Relaxed crystal structures

NaScCl4 (Pbcn), relaxed in r2SCAN+rVV10:
{"group": "Pbcn", "cell": {"a": 6.081, "b": 15.315, "c": 6.341}, "sites": [["Na", "4c", 0, 0.1794, 0.25], ["Sc", "4c", 0, 0.4287, 0.25], ["Cl", "8d", 0.2303, 0.4497, 0.5741], ["Cl", "8d", 0.239, 0.3201, 0.1032]]}
